Relaxed structures from a DFT study of the aqueous cleavage of the Si-O bond of Si(OH)2F-OH by HF; 3 further explicit waters

They can include metastable forms and fragments. Learned potentials proposed many of the starting structures.

The reactants' complex (2 F, 10 H, 6 O and 1 Si atoms, singlet), relaxed in B3LYP-D4 in a continuum of water:
19
pbc="F F F"
O -1.213 1.334 -1.325
Si 0.008 1.959 -0.423
O -0.318 1.991 1.158
F 0.192 3.5 -0.847
O 1.368 1.213 -0.861
F -1.204 -0.196 2.231
O -1.272 -1.455 -1.561
O 2.292 -0.947 0.472
O -0.244 -1.837 0.851
H -2.115 1.665 -1.188
H -0.674 1.174 1.606
H 1.721 0.432 -0.362
H -0.747 -1.003 1.572
H -1.331 -0.474 -1.576
H -2.185 -1.767 -1.657
H 2.783 -0.741 1.284
H 2.884 -1.515 -0.049
H 0.71 -1.588 0.738
H -0.656 -1.745 -0.062

The products' complex (2 F, 10 H, 6 O and 1 Si atoms, singlet), relaxed in B3LYP-D4 in a continuum of water:
19
pbc="F F F"
O 1.044 -0.423 -1.388
Si 0.509 0.946 -2.042
O -0.939 1.449 -1.588
F 0.48 0.847 -3.641
O -1.705 1.368 0.9
F 1.644 2.044 -1.755
O 2.219 -0.271 1.205
O -0.355 -0.758 1.952
O -0.61 -2.158 -0.384
H 0.382 -1.123 -1.069
H -1.242 1.409 -0.623
H -2.658 1.202 0.976
H 2.534 0.63 1.376
H 1.984 -0.28 0.254
H -1.269 0.601 1.349
H -0.463 -1.065 2.864
H 0.611 -0.563 1.831
H -0.656 -1.767 0.523
H -1.509 -2.087 -0.742

An intermediate (2 F, 10 H, 6 O and 1 Si atoms, singlet), relaxed in B3LYP-D4 in a continuum of water:
19
pbc="F F F"
O -1.143 0.662 -2.852
Si -1.01 0.614 -1.191
O -1.379 -0.795 -0.319
F -2.625 1.153 -1.06
O -0.442 1.924 -0.298
F 0.62 0.047 -1.304
O 0.595 1.184 2.157
O 2.181 -1.714 0.066
O 0.214 -1.298 1.657
H -0.338 0.39 -3.316
H -2.315 -0.862 -0.072
H 0.302 1.542 1.282
H -1.137 2.562 -0.075
H 0.411 -0.332 1.967
H 1.532 1.423 2.236
H 2.231 -2.596 -0.335
H 1.74 -1.144 -0.6
H 1.049 -1.583 1.135
H -0.486 -1.176 0.922

An intermediate (2 F, 10 H, 6 O and 1 Si atoms, singlet), relaxed in B3LYP-D4 in a continuum of water:
19
pbc="F F F"
O -1.441 0.438 -0.167
Si -0.7 -0.252 -1.492
O -0.392 -1.876 -1.596
F -2.143 -0.354 -2.37
O 0.921 -0.121 -0.621
F -0.073 0.788 -2.585
O -0.973 -0.267 2.467
O 1.258 -1.503 1.549
O 1.726 2.3 -0.006
H -2.396 0.571 -0.274
H -1.088 -2.387 -2.034
H 1.074 -0.708 0.195
H 1.23 0.81 -0.391
H -0.771 0.527 2.986
H -1.166 0.061 1.558
H 1.092 -2.453 1.442
H 0.465 -1.145 2.027
H 2.38 2.632 -0.643
H 0.997 2.939 -0.045

An intermediate (2 F, 10 H, 6 O and 1 Si atoms, singlet), relaxed in B3LYP-D4 in a continuum of water:
19
pbc="F F F"
O 0.691 -0.732 -0.547
Si 1.247 -0.094 1.095
O -0.326 0.356 1.421
F 1.639 -1.64 1.447
O 2.291 0.869 0.244
F 1.813 0.427 2.602
O -1.854 1.853 -0.347
O -0.159 0.996 -2.284
O -1.16 -2.594 -0.506
H 0.413 -0.052 -1.25
H -0.452 0.732 2.306
H 2.836 1.451 0.794
H -0.01 -1.454 -0.529
H -1.39 1.299 0.323
H -2.743 1.473 -0.419
H 0.487 1.689 -2.492
H -0.829 1.424 -1.691
H -0.784 -3.488 -0.458
H -1.709 -2.514 0.29
